Relaxed structures from a DFT study of Zn substituting for Ni at the Σ5 (310)[001] symmetric tilt grain boundary in CsCl-type NiAl

They can include metastable forms and reference structures, such as a clean host or a free molecule. Learned potentials proposed many of the starting structures, and made any amorphous part.

A periodic cell (Al84Ni83Zn), relaxed in r2SCAN with the first 24 atoms held:
168
Lattice="8.5913 0 0 0 9.056 0 0 0 26.1439" pbc="T T T"
Ni 0 1.01 0
Ni 2.864 1.01 0
Ni 5.728 1.01 0
Al 1.432 5.395 0
Al 4.296 5.395 0
Al 7.159 5.395 0
Ni 0 7.196 1.179
Ni 2.864 7.196 1.179
Ni 5.728 7.196 1.179
Al 1.432 2.71 1.275
Al 4.296 2.71 1.275
Al 7.159 2.71 1.275
Al 1.432 0.002 1.853
Al 4.296 0.002 1.853
Al 7.159 0.002 1.853
Al 1.432 0.002 24.291
Al 4.296 0.002 24.291
Al 7.159 0.002 24.291
Al 1.432 2.71 24.869
Al 4.296 2.71 24.869
Al 7.159 2.71 24.869
Ni 0 7.196 24.965
Ni 2.864 7.196 24.965
Ni 5.728 7.196 24.965
Ni 0 4.566 2.006
Ni 2.864 4.566 2.007
Ni 5.728 4.566 2.007
Al 1.432 6.33 2.908
Al 4.296 6.33 2.909
Al 7.16 6.33 2.908
Ni 0 1.76 2.963
Ni 2.865 1.76 2.962
Ni 5.726 1.76 2.963
Ni 0.001 8.16 3.736
Ni 2.866 8.159 3.732
Ni 5.728 8.159 3.732
Al 1.432 3.606 3.846
Al 4.296 3.607 3.845
Al 7.161 3.606 3.847
Al 1.435 0.873 4.724
Al 4.296 0.871 4.729
Al 7.157 0.873 4.724
Ni 0.002 5.42 4.72
Ni 2.864 5.42 4.72
Ni 5.73 5.42 4.72
Al 1.436 7.237 5.578
Al 4.297 7.242 5.579
Al 7.158 7.237 5.578
Ni 0.002 2.667 5.67
Ni 2.865 2.67 5.665
Ni 5.73 2.67 5.665
Al 1.431 4.493 6.526
Al 4.298 4.499 6.515
Al 7.163 4.493 6.526
Ni 0.002 9.012 6.491
Ni 2.859 9.023 6.516
Ni 5.736 9.023 6.516
Ni 0.002 6.324 7.379
Ni 2.865 6.319 7.378
Ni 5.731 6.32 7.378
Al 1.429 1.745 7.468
Al 4.298 1.748 7.462
Al 7.167 1.745 7.468
Ni 0.002 3.57 8.34
Ni 2.882 3.577 8.319
Ni 5.714 3.576 8.319
Al 1.43 8.129 8.316
Al 4.299 8.127 8.306
Al 7.167 8.129 8.316
Al 1.435 5.386 9.204
Al 4.299 5.37 9.206
Al 7.162 5.386 9.204
Ni 2.876 0.845 9.319
Ni 5.719 0.845 9.319
Ni 0.003 0.846 9.371
Al 1.466 2.691 10.104
Al 7.131 2.691 10.105
Ni 0.004 7.231 10.089
Ni 2.891 7.2 10.058
Ni 5.708 7.2 10.057
Al 4.299 2.664 10.165
Ni 0.004 4.429 11.046
Ni 2.867 4.426 11.074
Ni 5.732 4.426 11.075
Al 1.504 8.926 11.129
Al 7.094 8.926 11.129
Al 4.299 9.008 11.193
Al 1.443 6.295 11.79
Al 4.3 6.305 11.793
Al 7.157 6.295 11.79
Ni 2.827 1.802 11.897
Ni 5.77 1.802 11.897
Zn 0.003 1.738 12.032
Ni 0.004 8.043 13.011
Al 4.3 3.643 13.08
Al 1.464 3.728 13.126
Al 7.137 3.728 13.126
Ni 2.869 8.046 13.06
Ni 5.731 8.047 13.06
Ni 0.004 1.947 14.33
Ni 2.858 1.906 14.267
Ni 5.743 1.906 14.268
Al 1.439 6.379 14.344
Al 4.301 6.375 14.344
Al 7.162 6.379 14.344
Al 1.431 0.026 14.908
Al 4.3 0.034 14.904
Al 7.169 0.026 14.908
Ni 0.004 4.53 15.113
Ni 2.883 4.527 15.106
Ni 5.717 4.526 15.106
Al 4.3 2.741 16.003
Al 1.452 2.759 16.025
Al 7.148 2.759 16.025
Ni 0.004 7.307 16.036
Ni 2.868 7.322 16.031
Ni 5.732 7.322 16.031
Ni 0.004 0.906 16.805
Ni 2.868 0.899 16.806
Ni 5.731 0.899 16.806
Al 1.44 5.47 16.937
Al 4.299 5.474 16.937
Al 7.159 5.469 16.937
Ni 0.004 3.649 17.816
Ni 2.875 3.648 17.818
Ni 5.722 3.648 17.817
Al 1.434 8.187 17.809
Al 4.299 8.186 17.81
Al 7.164 8.187 17.809
Al 1.436 1.809 18.665
Al 4.298 1.807 18.664
Al 7.161 1.809 18.665
Ni 0.003 6.38 18.761
Ni 2.866 6.384 18.76
Ni 5.731 6.384 18.76
Ni 0.003 0.018 19.608
Ni 2.866 0.017 19.608
Ni 5.73 0.017 19.608
Al 1.436 4.55 19.619
Al 7.16 4.55 19.619
Al 4.298 4.553 19.622
Ni 0.002 2.715 20.466
Ni 2.867 2.714 20.467
Ni 5.729 2.714 20.467
Al 1.433 7.285 20.56
Al 4.298 7.285 20.56
Al 7.162 7.285 20.559
Al 1.433 0.905 21.406
Al 4.297 0.904 21.406
Al 7.161 0.905 21.406
Ni 0.001 5.455 21.424
Ni 2.864 5.456 21.427
Ni 5.729 5.457 21.427
Al 1.433 3.63 22.295
Al 4.297 3.631 22.296
Al 7.16 3.631 22.295
Ni 0.001 8.185 22.41
Ni 2.864 8.184 22.41
Ni 5.729 8.184 22.41
Ni 0 1.775 23.176
Ni 2.864 1.775 23.175
Ni 5.728 1.775 23.175
Al 1.432 6.348 23.233
Al 4.296 6.348 23.233
Al 7.16 6.348 23.233
Ni 0 4.574 24.137
Ni 2.864 4.575 24.138
Ni 5.728 4.575 24.138

A periodic cell (Al84Ni83Zn), relaxed in r2SCAN with the first 24 atoms held:
168
Lattice="8.5913 0 0 0 9.056 0 0 0 26.1439" pbc="T T T"
Ni 0 1.01 0
Ni 2.864 1.01 0
Ni 5.728 1.01 0
Al 1.432 5.395 0
Al 4.296 5.395 0
Al 7.159 5.395 0
Ni 0 7.196 1.179
Ni 2.864 7.196 1.179
Ni 5.728 7.196 1.179
Al 1.432 2.71 1.275
Al 4.296 2.71 1.275
Al 7.159 2.71 1.275
Al 1.432 0.002 1.853
Al 4.296 0.002 1.853
Al 7.159 0.002 1.853
Al 1.432 0.002 24.291
Al 4.296 0.002 24.291
Al 7.159 0.002 24.291
Al 1.432 2.71 24.869
Al 4.296 2.71 24.869
Al 7.159 2.71 24.869
Ni 0 7.196 24.965
Ni 2.864 7.196 24.965
Ni 5.728 7.196 24.965
Ni 0 4.572 2.001
Ni 2.864 4.572 2.003
Ni 5.728 4.572 2.003
Al 1.432 6.338 2.91
Al 4.296 6.338 2.91
Al 7.16 6.338 2.911
Ni 0 1.766 2.959
Ni 2.863 1.767 2.96
Ni 5.728 1.767 2.961
Ni 0.001 8.169 3.733
Ni 2.864 8.169 3.733
Ni 5.729 8.169 3.733
Al 1.432 3.622 3.841
Al 4.296 3.621 3.841
Al 7.161 3.622 3.841
Al 1.431 0.887 4.724
Al 4.296 0.888 4.722
Al 7.162 0.887 4.724
Ni 0.002 5.436 4.726
Ni 2.865 5.434 4.72
Ni 5.729 5.434 4.721
Al 1.433 7.259 5.582
Al 4.297 7.257 5.579
Al 7.162 7.258 5.582
Ni 0.002 2.696 5.658
Ni 2.862 2.696 5.656
Ni 5.732 2.696 5.656
Al 1.434 4.517 6.527
Al 4.298 4.517 6.526
Al 7.161 4.517 6.527
Ni 2.866 9.047 6.507
Ni 5.729 9.047 6.508
Ni 0.002 9.05 6.517
Al 4.298 1.789 7.44
Ni 0.002 6.342 7.391
Ni 2.867 6.341 7.384
Ni 5.728 6.341 7.383
Al 1.436 1.784 7.454
Al 7.16 1.784 7.454
Ni 0.002 3.6 8.34
Ni 2.865 3.599 8.336
Ni 5.73 3.598 8.337
Al 1.44 8.153 8.306
Al 4.298 8.152 8.302
Al 7.157 8.153 8.306
Al 1.44 5.413 9.211
Al 4.298 5.41 9.211
Al 7.157 5.413 9.211
Ni 0.002 0.888 9.282
Ni 2.897 0.893 9.279
Ni 5.699 0.893 9.278
Ni 0.004 7.25 10.068
Ni 2.887 7.263 10.076
Ni 5.712 7.263 10.075
Al 1.432 2.704 10.151
Al 4.299 2.701 10.153
Al 7.165 2.703 10.151
Ni 0.003 4.484 11.08
Ni 2.871 4.455 11.06
Ni 5.727 4.455 11.06
Al 1.487 9.053 11.053
Al 7.11 9.053 11.053
Al 4.299 9.034 11.199
Al 1.46 6.333 11.785
Al 4.3 6.337 11.8
Al 7.139 6.333 11.785
Ni 0.003 1.789 11.88
Ni 2.868 1.831 11.891
Ni 5.729 1.831 11.891
Al 1.434 3.628 13.073
Al 4.3 3.649 13.073
Al 7.166 3.628 13.073
Ni 2.815 8.062 13.072
Ni 5.787 8.062 13.073
Zn 0.004 8.395 13.074
Ni 0.005 1.788 14.268
Ni 2.87 1.831 14.258
Ni 5.731 1.831 14.258
Al 4.301 6.336 14.346
Al 1.461 6.332 14.361
Al 7.14 6.333 14.362
Al 4.3 9.033 14.948
Ni 0.005 4.484 15.067
Ni 2.873 4.454 15.086
Ni 5.728 4.455 15.086
Al 1.489 9.053 15.094
Al 7.111 9.053 15.094
Al 1.434 2.703 15.996
Al 4.3 2.701 15.995
Al 7.167 2.703 15.996
Ni 0.005 7.249 16.079
Ni 2.888 7.262 16.072
Ni 5.713 7.262 16.073
Ni 0.004 0.887 16.866
Ni 2.898 0.892 16.869
Ni 5.701 0.892 16.869
Al 1.441 5.413 16.936
Al 4.299 5.41 16.935
Al 7.158 5.413 16.936
Ni 0.004 3.601 17.807
Ni 2.867 3.599 17.81
Ni 5.732 3.599 17.811
Al 1.441 8.152 17.839
Al 4.299 8.15 17.845
Al 7.158 8.152 17.84
Al 1.437 1.784 18.692
Al 4.299 1.789 18.706
Al 7.161 1.784 18.692
Ni 0.003 6.341 18.755
Ni 2.867 6.34 18.763
Ni 5.729 6.34 18.763
Al 1.434 4.517 19.619
Al 4.298 4.517 19.62
Al 7.162 4.517 19.619
Ni 2.866 9.047 19.638
Ni 5.73 9.047 19.638
Ni 0.003 9.05 19.629
Ni 0.002 2.697 20.486
Ni 2.863 2.697 20.489
Ni 5.733 2.697 20.489
Al 1.433 7.258 20.563
Al 4.298 7.256 20.566
Al 7.162 7.258 20.563
Al 1.431 0.888 21.421
Al 4.297 0.889 21.423
Al 7.162 0.888 21.421
Ni 0.002 5.436 21.419
Ni 2.865 5.434 21.424
Ni 5.729 5.434 21.424
Al 1.432 3.622 22.304
Al 4.297 3.621 22.304
Al 7.162 3.622 22.304
Ni 0.001 8.17 22.411
Ni 2.864 8.17 22.411
Ni 5.729 8.17 22.411
Ni 0 1.767 23.184
Ni 2.863 1.768 23.183
Ni 5.729 1.768 23.183
Al 1.432 6.338 23.234
Al 4.296 6.338 23.235
Al 7.16 6.338 23.234
Ni 0 4.572 24.144
Ni 2.864 4.572 24.142
Ni 5.728 4.572 24.142

A periodic cell (Al84Ni83Zn), relaxed in r2SCAN with the first 24 atoms held:
168
Lattice="8.5913 0 0 0 9.056 0 0 0 26.1439" pbc="T T T"
Ni 0 1.01 0
Ni 2.864 1.01 0
Ni 5.728 1.01 0
Al 1.432 5.395 0
Al 4.296 5.395 0
Al 7.159 5.395 0
Ni 0 7.196 1.179
Ni 2.864 7.196 1.179
Ni 5.728 7.196 1.179
Al 1.432 2.71 1.275
Al 4.296 2.71 1.275
Al 7.159 2.71 1.275
Al 1.432 0.002 1.853
Al 4.296 0.002 1.853
Al 7.159 0.002 1.853
Al 1.432 0.002 24.291
Al 4.296 0.002 24.291
Al 7.159 0.002 24.291
Al 1.432 2.71 24.869
Al 4.296 2.71 24.869
Al 7.159 2.71 24.869
Ni 0 7.196 24.965
Ni 2.864 7.196 24.965
Ni 5.728 7.196 24.965
Ni 0 4.572 2.007
Ni 2.864 4.572 2.008
Ni 5.728 4.573 2.008
Al 1.432 6.343 2.912
Al 4.296 6.343 2.912
Al 7.16 6.343 2.912
Ni 0 1.772 2.964
Ni 2.864 1.772 2.964
Ni 5.728 1.772 2.964
Ni 0.001 8.178 3.733
Ni 2.864 8.18 3.732
Ni 5.73 8.179 3.732
Al 1.433 3.626 3.849
Al 7.16 3.627 3.849
Al 4.297 3.626 3.85
Al 1.432 0.898 4.732
Al 4.296 0.901 4.732
Al 7.161 0.898 4.732
Ni 0.002 5.445 4.725
Ni 2.864 5.446 4.723
Ni 5.731 5.447 4.723
Al 1.431 7.275 5.584
Al 4.297 7.279 5.573
Al 7.164 7.275 5.584
Ni 0.002 2.702 5.669
Ni 2.862 2.704 5.676
Ni 5.733 2.704 5.675
Ni 0.002 0.01 6.529
Ni 2.863 0.011 6.521
Ni 5.732 0.011 6.521
Al 1.43 4.534 6.536
Al 4.298 4.534 6.531
Al 7.165 4.534 6.536
Ni 0.002 6.373 7.394
Ni 2.874 6.376 7.371
Ni 5.721 6.375 7.371
Al 1.435 1.801 7.476
Al 4.298 1.803 7.478
Al 7.16 1.801 7.476
Ni 2.869 3.638 8.35
Ni 5.726 3.638 8.349
Al 1.436 8.184 8.329
Al 4.298 8.17 8.306
Al 7.161 8.184 8.329
Ni 0.002 3.634 8.383
Al 4.298 5.448 9.225
Al 1.461 5.486 9.187
Al 7.136 5.486 9.187
Ni 0.002 0.897 9.335
Ni 2.897 0.87 9.334
Ni 5.698 0.871 9.334
Al 1.487 2.667 10.118
Al 7.11 2.667 10.118
Ni 0.004 7.336 10.122
Ni 2.89 7.31 10.092
Ni 5.709 7.31 10.092
Al 4.299 2.742 10.164
Ni 2.831 4.502 11.079
Ni 5.768 4.501 11.08
Al 1.439 0.038 11.235
Al 4.299 0.012 11.246
Al 7.159 0.038 11.235
Zn 0.003 4.45 11.161
Al 1.489 6.438 11.807
Al 4.3 6.355 11.808
Al 7.11 6.438 11.807
Ni 0.003 1.935 11.886
Ni 2.878 1.888 11.904
Ni 5.719 1.887 11.904
Al 4.3 3.665 13.091
Ni 0.004 8.037 13.082
Ni 2.883 8.065 13.111
Ni 5.717 8.066 13.111
Al 1.494 3.606 13.183
Al 7.106 3.605 13.183
Ni 0.005 1.803 14.253
Ni 2.893 1.798 14.272
Ni 5.707 1.798 14.271
Al 1.435 6.305 14.351
Al 4.301 6.32 14.359
Al 7.166 6.305 14.351
Al 1.436 9.013 14.961
Al 4.3 9.004 14.989
Al 7.164 9.013 14.961
Ni 0.004 4.449 15.101
Ni 2.884 4.457 15.125
Ni 5.716 4.457 15.126
Al 1.44 2.673 15.999
Al 4.3 2.675 16.015
Al 7.16 2.672 15.999
Ni 0.004 7.246 16.055
Ni 2.859 7.241 16.061
Ni 5.74 7.241 16.061
Ni 2.865 0.847 16.837
Ni 5.734 0.847 16.837
Ni 0.004 0.85 16.825
Al 1.432 5.403 16.944
Al 7.166 5.403 16.944
Al 4.299 5.409 16.954
Ni 0.003 3.583 17.804
Ni 2.865 3.587 17.813
Ni 5.733 3.587 17.813
Al 1.432 8.134 17.827
Al 4.299 8.132 17.827
Al 7.166 8.134 17.827
Al 1.433 1.763 18.677
Al 4.298 1.764 18.68
Al 7.164 1.763 18.677
Ni 0.003 6.333 18.769
Ni 2.863 6.334 18.769
Ni 5.733 6.334 18.769
Al 1.432 4.505 19.619
Al 4.298 4.507 19.62
Al 7.164 4.505 19.619
Ni 0.002 9.034 19.625
Ni 2.865 9.034 19.621
Ni 5.731 9.034 19.62
Ni 0.002 2.68 20.475
Ni 2.865 2.682 20.473
Ni 5.731 2.682 20.473
Al 1.433 7.25 20.566
Al 4.297 7.251 20.565
Al 7.162 7.25 20.566
Al 1.434 0.879 21.415
Al 4.297 0.879 21.413
Al 7.16 0.879 21.414
Ni 0.001 5.427 21.425
Ni 2.865 5.428 21.425
Ni 5.729 5.428 21.425
Al 1.433 3.612 22.298
Al 4.297 3.612 22.296
Al 7.16 3.612 22.298
Ni 0.001 8.166 22.413
Ni 2.865 8.165 22.412
Ni 5.728 8.165 22.412
Ni 0 1.763 23.179
Ni 2.864 1.763 23.178
Ni 5.728 1.763 23.178
Al 1.432 6.334 23.235
Al 4.296 6.335 23.234
Al 7.16 6.334 23.235
Ni 0 4.568 24.138
Ni 2.865 4.568 24.138
Ni 5.727 4.568 24.138

A periodic cell (Al84Ni83Zn), relaxed in r2SCAN with the first 24 atoms held:
168
Lattice="8.5913 0 0 0 9.056 0 0 0 26.1439" pbc="T T T"
Ni 0 1.01 0
Ni 2.864 1.01 0
Ni 5.728 1.01 0
Al 1.432 5.395 0
Al 4.296 5.395 0
Al 7.159 5.395 0
Ni 0 7.196 1.179
Ni 2.864 7.196 1.179
Ni 5.728 7.196 1.179
Al 1.432 2.71 1.275
Al 4.296 2.71 1.275
Al 7.159 2.71 1.275
Al 1.432 0.002 1.853
Al 4.296 0.002 1.853
Al 7.159 0.002 1.853
Al 1.432 0.002 24.291
Al 4.296 0.002 24.291
Al 7.159 0.002 24.291
Al 1.432 2.71 24.869
Al 4.296 2.71 24.869
Al 7.159 2.71 24.869
Ni 0 7.196 24.965
Ni 2.864 7.196 24.965
Ni 5.728 7.196 24.965
Ni 0 4.57 2.01
Ni 2.863 4.57 2.008
Ni 5.728 4.57 2.008
Al 1.432 6.339 2.911
Al 4.296 6.338 2.912
Al 7.16 6.339 2.912
Ni 0 1.769 2.961
Ni 2.86 1.771 2.96
Ni 5.731 1.771 2.96
Ni 0.001 8.173 3.735
Ni 2.863 8.173 3.732
Ni 5.73 8.173 3.732
Al 4.296 3.622 3.849
Al 1.431 3.619 3.851
Al 7.162 3.619 3.851
Al 1.43 0.894 4.728
Al 4.296 0.9 4.711
Al 7.162 0.894 4.728
Ni 0.001 5.436 4.725
Ni 2.862 5.436 4.724
Ni 5.733 5.436 4.724
Al 1.433 7.262 5.583
Al 4.297 7.258 5.578
Al 7.162 7.262 5.583
Ni 0.002 2.693 5.683
Ni 2.865 2.694 5.675
Ni 5.729 2.694 5.675
Ni 0.002 0.003 6.517
Ni 2.89 0.007 6.489
Ni 5.704 0.007 6.489
Al 1.433 4.526 6.534
Al 4.297 4.523 6.531
Al 7.162 4.527 6.534
Ni 0.002 6.364 7.415
Ni 2.873 6.357 7.39
Ni 5.722 6.356 7.39
Al 1.433 1.785 7.484
Al 4.298 1.776 7.481
Al 7.162 1.786 7.484
Ni 2.874 3.596 8.338
Ni 5.721 3.598 8.337
Al 1.489 8.194 8.261
Al 4.298 8.167 8.337
Al 7.108 8.194 8.261
Ni 0.002 3.618 8.354
Al 1.469 5.398 9.211
Al 4.298 5.444 9.219
Al 7.128 5.398 9.211
Ni 0.002 0.855 9.362
Ni 2.865 0.878 9.358
Ni 5.731 0.877 9.358
Al 4.299 2.721 10.138
Ni 2.845 7.302 10.117
Ni 5.754 7.302 10.117
Zn 0.003 7.375 10.097
Al 1.438 2.711 10.16
Al 7.159 2.712 10.159
Ni 0.003 4.474 11.074
Ni 2.878 4.49 11.062
Ni 5.719 4.491 11.061
Al 4.299 0.01 11.245
Al 1.487 0.066 11.324
Al 7.11 0.066 11.324
Al 1.468 6.313 11.846
Al 7.131 6.313 11.847
Al 4.299 6.356 11.799
Ni 0.003 1.891 11.904
Ni 2.901 1.918 11.902
Ni 5.696 1.918 11.902
Al 1.437 3.655 13.094
Al 4.3 3.677 13.1
Al 7.163 3.655 13.094
Ni 0.004 8.027 13.095
Ni 2.88 8.025 13.105
Ni 5.719 8.025 13.106
Ni 0.004 1.831 14.264
Ni 2.869 1.832 14.261
Ni 5.731 1.832 14.261
Al 1.434 6.327 14.38
Al 4.3 6.321 14.361
Al 7.167 6.327 14.38
Al 1.438 9.033 14.954
Al 4.3 9.032 14.956
Al 7.162 9.033 14.955
Ni 0.004 4.463 15.11
Ni 2.866 4.464 15.103
Ni 5.734 4.464 15.103
Al 1.437 2.691 15.998
Al 4.3 2.693 15.997
Al 7.163 2.691 15.998
Ni 0.004 7.271 16.061
Ni 2.872 7.266 16.062
Ni 5.727 7.266 16.062
Ni 0.004 0.864 16.829
Ni 2.868 0.865 16.827
Ni 5.73 0.865 16.827
Al 1.436 5.417 16.945
Al 4.299 5.417 16.942
Al 7.162 5.417 16.945
Ni 0.003 3.596 17.807
Ni 2.868 3.596 17.809
Ni 5.73 3.596 17.809
Al 1.436 8.149 17.827
Al 4.299 8.149 17.829
Al 7.161 8.149 17.827
Al 1.435 1.775 18.675
Al 4.298 1.774 18.675
Al 7.162 1.775 18.675
Ni 0.003 6.345 18.765
Ni 2.867 6.344 18.767
Ni 5.729 6.344 18.767
Al 1.434 4.515 19.617
Al 4.298 4.515 19.617
Al 7.162 4.515 19.617
Ni 0.002 9.045 19.623
Ni 2.865 9.045 19.623
Ni 5.73 9.045 19.623
Ni 0.002 2.689 20.472
Ni 2.866 2.689 20.473
Ni 5.73 2.689 20.473
Al 1.433 7.258 20.564
Al 4.297 7.258 20.565
Al 7.161 7.258 20.564
Al 1.433 0.886 21.414
Al 4.297 0.885 21.414
Al 7.161 0.886 21.414
Ni 0.001 5.433 21.425
Ni 2.865 5.433 21.424
Ni 5.729 5.433 21.423
Al 1.433 3.616 22.297
Al 4.297 3.617 22.297
Al 7.161 3.616 22.297
Ni 0.001 8.169 22.411
Ni 2.865 8.17 22.412
Ni 5.728 8.17 22.412
Ni 0 1.766 23.18
Ni 2.864 1.766 23.179
Ni 5.728 1.767 23.178
Al 1.432 6.337 23.234
Al 4.296 6.337 23.234
Al 7.16 6.337 23.234
Ni 0 4.569 24.139
Ni 2.864 4.569 24.138
Ni 5.728 4.569 24.138

A slab (Al84Ni83Zn, net moment 1.6 μB), relaxed in r2SCAN with the first 24 atoms held:
168
Lattice="8.5913 0 0 0 9.056 0 0 0 38.56" pbc="T T F"
Al 1.433 8.987 15.665
Al 4.297 8.987 15.665
Al 7.16 8.987 15.665
Al 1.433 2.622 16.239
Al 4.297 2.622 16.239
Al 7.16 2.622 16.239
Ni 0.001 7.125 16.329
Ni 2.865 7.125 16.329
Ni 5.728 7.125 16.329
Ni 0.001 0.925 17.533
Ni 2.865 0.925 17.533
Ni 5.728 0.925 17.533
Al 1.433 5.325 17.505
Al 4.297 5.325 17.505
Al 7.16 5.325 17.505
Ni 0.001 7.131 18.692
Ni 2.865 7.131 18.692
Ni 5.728 7.131 18.692
Al 1.433 2.632 18.786
Al 4.297 2.632 18.786
Al 7.16 2.632 18.786
Al 1.433 8.985 19.389
Al 4.297 8.985 19.389
Al 7.16 8.985 19.389
Zn 0 4.729 6.268
Al 1.437 8.818 6.499
Al 4.298 8.807 6.497
Al 7.159 8.818 6.499
Ni 2.777 4.558 6.635
Ni 5.819 4.557 6.637
Al 4.298 2.736 7.246
Al 1.442 2.69 7.277
Al 7.153 2.689 7.277
Ni 0.002 7.1 7.378
Ni 2.858 7.125 7.403
Ni 5.737 7.125 7.402
Ni 0.003 0.876 8.11
Ni 2.881 0.854 8.131
Ni 5.713 0.853 8.132
Al 4.298 5.356 8.299
Al 1.433 5.363 8.372
Al 7.161 5.364 8.373
Ni 0.002 3.505 9.242
Ni 2.858 3.504 9.205
Ni 5.738 3.504 9.205
Al 1.433 8.072 9.167
Al 4.298 8.066 9.166
Al 7.163 8.072 9.166
Al 1.438 1.679 10.021
Al 4.298 1.69 10.017
Al 7.158 1.679 10.021
Ni 0.002 6.276 10.15
Ni 2.879 6.279 10.153
Ni 5.716 6.279 10.154
Al 1.44 4.436 11.002
Al 4.297 4.429 10.982
Al 7.155 4.435 11.002
Ni 0.002 8.948 10.988
Ni 2.868 8.951 10.997
Ni 5.726 8.95 10.996
Ni 0.002 2.596 11.833
Ni 2.867 2.593 11.842
Ni 5.727 2.594 11.842
Al 1.435 7.176 11.937
Al 4.297 7.177 11.944
Al 7.16 7.176 11.937
Al 1.432 0.799 12.776
Al 4.297 0.802 12.778
Al 7.162 0.8 12.776
Ni 0.002 5.356 12.801
Ni 2.869 5.351 12.8
Ni 5.725 5.351 12.8
Al 1.433 3.536 13.664
Al 4.297 3.535 13.664
Al 7.162 3.536 13.664
Ni 0.002 8.091 13.78
Ni 2.864 8.095 13.779
Ni 5.731 8.094 13.779
Ni 0.001 1.691 14.529
Ni 2.865 1.689 14.534
Ni 5.729 1.69 14.534
Al 1.434 6.256 14.607
Al 4.297 6.257 14.607
Al 7.16 6.256 14.607
Ni 0.001 4.485 15.507
Ni 2.865 4.484 15.504
Ni 5.728 4.484 15.504
Ni 0.002 4.506 19.5
Ni 2.865 4.506 19.499
Ni 5.729 4.507 19.499
Al 1.433 6.271 20.428
Al 4.297 6.271 20.428
Al 7.161 6.271 20.428
Ni 0.001 1.699 20.487
Ni 2.865 1.699 20.488
Ni 5.728 1.699 20.488
Al 1.434 3.563 21.346
Al 4.297 3.563 21.346
Al 7.161 3.563 21.346
Ni 0.001 8.092 21.275
Ni 2.865 8.091 21.275
Ni 5.729 8.091 21.275
Ni 0.002 5.372 22.235
Ni 2.865 5.372 22.236
Ni 5.729 5.372 22.236
Al 1.433 0.815 22.255
Al 4.297 0.816 22.255
Al 7.161 0.815 22.255
Ni 0.002 2.646 23.15
Al 1.434 7.182 23.131
Al 4.298 7.182 23.132
Al 7.162 7.182 23.131
Ni 2.866 2.646 23.151
Ni 5.73 2.646 23.151
Al 1.434 4.465 24.049
Al 4.298 4.465 24.049
Al 7.162 4.465 24.049
Ni 0.002 8.977 24.061
Ni 2.866 8.977 24.06
Ni 5.73 8.977 24.06
Al 1.434 1.745 24.947
Al 4.298 1.745 24.947
Al 7.162 1.745 24.947
Ni 0.003 6.267 24.962
Ni 2.866 6.267 24.963
Ni 5.73 6.267 24.963
Ni 0.003 3.559 25.853
Ni 2.866 3.559 25.852
Ni 5.73 3.559 25.852
Al 1.435 8.074 25.863
Al 4.298 8.074 25.863
Al 7.162 8.074 25.863
Ni 0.003 0.862 26.748
Ni 2.866 0.862 26.748
Ni 5.73 0.862 26.748
Al 1.435 5.35 26.797
Al 4.298 5.35 26.797
Al 7.162 5.35 26.797
Al 1.435 2.68 27.668
Al 4.299 2.68 27.668
Al 7.163 2.68 27.668
Ni 0.003 7.146 27.663
Ni 2.867 7.146 27.663
Ni 5.731 7.146 27.663
Al 1.435 8.985 28.522
Al 4.299 8.986 28.522
Al 7.163 8.985 28.522
Ni 0.004 4.47 28.678
Ni 2.867 4.47 28.677
Ni 5.731 4.47 28.677
Ni 0.003 1.727 29.4
Ni 2.867 1.727 29.4
Ni 5.731 1.727 29.4
Al 1.435 6.292 29.571
Al 4.299 6.292 29.571
Al 7.163 6.292 29.571
Ni 0.003 8.132 30.232
Ni 2.867 8.132 30.232
Ni 5.731 8.132 30.232
Al 1.435 3.51 30.444
Al 4.299 3.51 30.444
Al 7.163 3.51 30.444
Al 1.435 0.711 31.293
Al 4.299 0.711 31.293
Al 7.163 0.711 31.293
Ni 0.004 2.462 32.032
Ni 2.867 2.462 32.032
Ni 5.731 2.462 32.031
